Relaxed structures: I4/mcm Zr2Si(001) on Fm-3m Au(100)

1 cell of Zr2Si(001) on 5 of Au(100), with [010] along [01-3]; the film is strained by −1.8% and −1.8% in the plane and +1.4% along its normal. The learned potential PET-MAD placed the film on the substrate, for up to three pairs of terminations. DFT then relaxed up to 6 Å on each side of the interface, with the rest of the substrate held and the rest of the film rigid, and the same atoms of each slab alone.

The interface (30 Au, 10 Si and 20 Zr atoms), relaxed in r2SCAN+rVV10:
60
Lattice="2.9074 5.8147 0 -5.8147 2.9074 0 0 0 38.4" pbc="T T F"
Au -1.451 1.448 7.068
Au -4.358 4.355 7.068
Au -1.451 4.355 7.068
Au 1.456 4.355 7.068
Au -1.451 7.262 7.068
Au -2.906 2.9 9.105
Au 0.001 2.9 9.105
Au -2.906 5.807 9.105
Au 0.001 5.807 9.105
Au -2.906 8.715 9.105
Au -1.447 1.457 11.173
Au -4.354 4.364 11.173
Au -1.447 4.364 11.173
Au 1.46 4.364 11.173
Au -1.447 7.271 11.173
Au -5.805 2.925 13.223
Au -2.898 2.897 13.224
Au -0.004 2.911 13.223
Au -2.898 5.818 13.193
Au 0.023 5.819 13.223
Au -1.441 1.457 15.314
Au -4.336 4.391 15.252
Au -1.469 4.378 15.253
Au 1.492 4.351 15.251
Au -1.455 7.244 15.252
Au 0.058 2.919 17.325
Au -2.904 2.952 17.325
Au -0.028 5.807 17.324
Au -2.884 8.68 17.324
Au -2.892 5.816 17.756
Zr -1.41 3.92 19.538
Zr -4.787 4.332 19.538
Zr 1.439 4.802 19.538
Zr -0.998 7.298 19.539
Si -1.439 1.454 20.866
Si -2.893 5.815 20.934
Zr 0.467 2.997 22.182
Zr -2.982 3.359 22.182
Zr -0.437 5.725 22.182
Zr -2.803 8.27 22.182
Si -1.439 1.454 23.541
Si -2.892 5.814 23.536
Zr -1.354 3.908 24.871
Zr -4.798 4.277 24.871
Zr 1.383 4.814 24.87
Zr -0.987 7.353 24.87
Si -1.439 1.453 26.206
Si -2.893 5.815 26.215
Zr 0.468 2.995 27.563
Zr -2.98 3.362 27.565
Zr -0.44 5.728 27.564
Zr -2.804 8.266 27.565
Si -1.44 1.454 28.876
Si -2.893 5.814 28.876
Zr -1.418 3.882 30.23
Zr -4.827 4.344 30.231
Zr 1.448 4.838 30.228
Zr -0.962 7.287 30.23
Si -1.44 1.453 31.355
Si -2.895 5.815 31.354

The strained slab of I4/mcm Zr2Si(001) alone (10 Si and 20 Zr atoms), relaxed in r2SCAN+rVV10:
30
Lattice="2.9074 5.8147 0 -5.8147 2.9074 0 0 0 25.6" pbc="T T F"
Zr -1.39 3.891 6.893
Zr -4.814 4.31 6.894
Zr 1.42 4.827 6.894
Zr -0.971 7.315 6.893
Si -1.439 1.452 8.156
Si -2.892 5.813 8.158
Zr 0.474 2.98 9.487
Zr -2.967 3.365 9.487
Zr -0.444 5.738 9.487
Zr -2.818 8.261 9.487
Si -1.439 1.452 10.85
Si -2.892 5.813 10.845
Zr -1.354 3.906 12.188
Zr -4.798 4.275 12.188
Zr 1.383 4.811 12.187
Zr -0.986 7.351 12.187
Si -1.439 1.451 13.523
Si -2.893 5.813 13.531
Zr 0.468 2.993 14.88
Zr -2.98 3.36 14.882
Zr -0.44 5.726 14.882
Zr -2.804 8.264 14.882
Si -1.44 1.452 16.193
Si -2.893 5.812 16.193
Zr -1.417 3.88 17.547
Zr -4.827 4.342 17.548
Zr 1.448 4.836 17.545
Zr -0.962 7.285 17.547
Si -1.44 1.451 18.672
Si -2.895 5.813 18.671

The interface (30 Au, 10 Si and 20 Zr atoms), relaxed in r2SCAN+rVV10:
60
Lattice="2.9074 5.8147 0 -5.8147 2.9074 0 0 0 38.4" pbc="T T F"
Au -1.451 1.448 7.022
Au -4.358 4.355 7.022
Au -1.451 4.355 7.022
Au 1.456 4.355 7.022
Au -1.451 7.262 7.022
Au -2.906 2.9 9.059
Au 0.001 2.9 9.059
Au -2.906 5.807 9.059
Au 0.001 5.807 9.059
Au -2.906 8.715 9.059
Au -1.447 1.457 11.127
Au -4.354 4.364 11.127
Au -1.447 4.364 11.127
Au 1.46 4.364 11.127
Au -1.447 7.271 11.127
Au -5.809 2.91 13.166
Au -2.906 2.918 13.17
Au -0.002 2.907 13.171
Au -2.895 5.822 13.17
Au 0.009 5.81 13.17
Au -1.436 1.447 15.22
Au -4.366 4.349 15.219
Au -1.449 4.362 15.232
Au 1.465 4.378 15.22
Au -1.465 7.278 15.219
Au -3.051 2.843 17.285
Au 0.068 2.761 17.287
Au 0.144 5.881 17.286
Au -2.97 5.957 17.283
Au -2.907 8.719 17.799
Si -1.453 4.36 18.42
Zr -1.47 1.824 19.604
Zr 1.081 4.343 19.604
Zr -3.99 4.376 19.604
Zr -1.437 6.894 19.605
Si -1.454 4.359 20.858
Si 2.907 5.813 21.054
Zr 0.08 2.472 22.249
Zr -3.341 2.825 22.249
Zr 0.433 5.894 22.249
Zr -2.988 6.247 22.248
Si -1.454 4.359 23.639
Si 2.907 5.813 23.597
Zr -1.541 1.912 24.942
Zr 0.995 4.271 24.942
Zr -3.902 4.446 24.943
Zr -1.367 6.807 24.942
Si -1.454 4.359 26.257
Si 2.906 5.813 26.293
Zr 0.079 2.451 27.632
Zr -3.363 2.828 27.635
Zr 0.454 5.891 27.634
Zr -2.985 6.269 27.634
Si -1.454 4.358 28.948
Si -2.907 8.72 28.937
Zr -1.49 1.907 30.237
Zr 0.996 4.321 30.234
Zr -3.905 4.402 30.235
Zr -1.412 6.807 30.234
Si -1.451 4.358 31.409

The strained slab of I4/mcm Zr2Si(001) alone (10 Si and 20 Zr atoms), relaxed in r2SCAN+rVV10:
30
Lattice="2.9074 5.8147 0 -5.8147 2.9074 0 0 0 26.88" pbc="T T F"
Si -1.46 4.356 6.946
Zr -1.496 1.897 8.143
Zr 1 4.323 8.142
Zr -3.92 4.391 8.143
Zr -1.424 6.817 8.143
Si -1.46 4.357 9.403
Si 2.901 5.81 9.428
Zr 0.07 2.451 10.739
Zr -3.366 2.827 10.739
Zr 0.446 5.886 10.739
Zr -2.989 6.263 10.739
Si -1.46 4.357 12.119
Si 2.901 5.811 12.101
Zr -1.547 1.91 13.443
Zr 0.989 4.269 13.442
Zr -3.908 4.444 13.444
Zr -1.373 6.805 13.443
Si -1.46 4.356 14.758
Si 2.9 5.811 14.794
Zr 0.073 2.448 16.133
Zr -3.369 2.826 16.136
Zr 0.448 5.888 16.135
Zr -2.99 6.267 16.135
Si -1.46 4.356 17.449
Si 2.901 5.81 17.438
Zr -1.496 1.905 18.738
Zr 0.99 4.318 18.735
Zr -3.911 4.4 18.736
Zr -1.418 6.804 18.735
Si -1.456 4.356 19.91

The interface (30 Au, 10 Si and 20 Zr atoms), relaxed in r2SCAN+rVV10:
60
Lattice="2.9074 5.8147 0 -5.8147 2.9074 0 0 0 38.4" pbc="T T F"
Au -1.451 1.448 7.403
Au -4.358 4.355 7.403
Au -1.451 4.355 7.403
Au 1.456 4.355 7.403
Au -1.451 7.262 7.403
Au -2.906 2.9 9.44
Au 0.001 2.9 9.44
Au -2.906 5.807 9.44
Au 0.001 5.807 9.44
Au -2.906 8.715 9.44
Au -1.447 1.457 11.508
Au -4.354 4.364 11.508
Au -1.447 4.364 11.508
Au 1.46 4.364 11.508
Au -1.447 7.271 11.508
Au -2.899 5.788 13.45
Au -5.724 2.884 13.522
Au -0.035 2.959 13.535
Au 0.097 5.882 13.596
Au -2.918 2.872 13.709
Au -1.317 4.498 15.514
Au -1.121 1.193 15.636
Au -4.32 4.838 15.615
Au -2.054 7.112 15.72
Au 1.168 4.502 16.505
Au -2.984 2.775 16.745
Au -5.464 2.991 18.144
Au -2.878 5.367 18.128
Au -0.486 2.794 18.151
Au -0.199 6.249 18.233
Si 1.388 4.345 18.975
Si -2.976 2.912 19.159
Zr -1.431 0.977 20.469
Zr -1.05 4.426 20.467
Zr -4.497 4.827 20.461
Zr -2 7.188 20.466
Si -2.974 2.895 21.756
Si 1.386 4.353 21.783
Zr -0.524 2.816 23.076
Zr -5.421 2.981 23.075
Zr -2.89 5.347 23.074
Zr -0.148 6.265 23.075
Si -2.972 2.898 24.429
Si 1.389 4.352 24.438
Zr -1.433 0.992 25.774
Zr -1.066 4.437 25.772
Zr -4.511 4.805 25.772
Zr -1.97 7.176 25.773
Si -2.971 2.898 27.12
Si 1.39 4.351 27.115
Zr -0.525 2.832 28.465
Zr -5.418 2.967 28.466
Zr -2.904 5.343 28.468
Zr -0.133 6.269 28.468
Si -2.972 2.898 29.762
Si 1.387 4.351 29.761
Zr -1.439 0.984 31.029
Zr -1.061 4.43 31.028
Zr -4.508 4.81 31.029
Zr -1.98 7.186 31.026

The strained slab of I4/mcm Zr2Si(001) alone (10 Si and 20 Zr atoms), relaxed in r2SCAN+rVV10:
30
Lattice="2.9074 5.8147 0 -5.8147 2.9074 0 0 0 25.6" pbc="T T F"
Si -2.954 2.905 6.924
Si 1.407 4.358 6.923
Zr -1.465 0.978 8.064
Zr -1.027 4.393 8.065
Zr -4.441 4.832 8.065
Zr -1.973 7.232 8.065
Si -2.953 2.905 9.388
Si 1.407 4.359 9.387
Zr -0.501 2.817 10.716
Zr -5.406 2.992 10.716
Zr -2.866 5.358 10.716
Zr -0.133 6.267 10.716
Si -2.953 2.904 12.069
Si 1.407 4.359 12.077
Zr -1.415 0.998 13.413
Zr -1.047 4.443 13.412
Zr -4.493 4.811 13.412
Zr -1.951 7.182 13.413
Si -2.953 2.904 14.76
Si 1.408 4.357 14.755
Zr -0.507 2.838 16.105
Zr -5.4 2.973 16.106
Zr -2.885 5.349 16.107
Zr -0.114 6.275 16.108
Si -2.954 2.905 17.401
Si 1.406 4.357 17.401
Zr -1.421 0.99 18.669
Zr -1.042 4.436 18.668
Zr -4.49 4.816 18.668
Zr -1.962 7.192 18.666
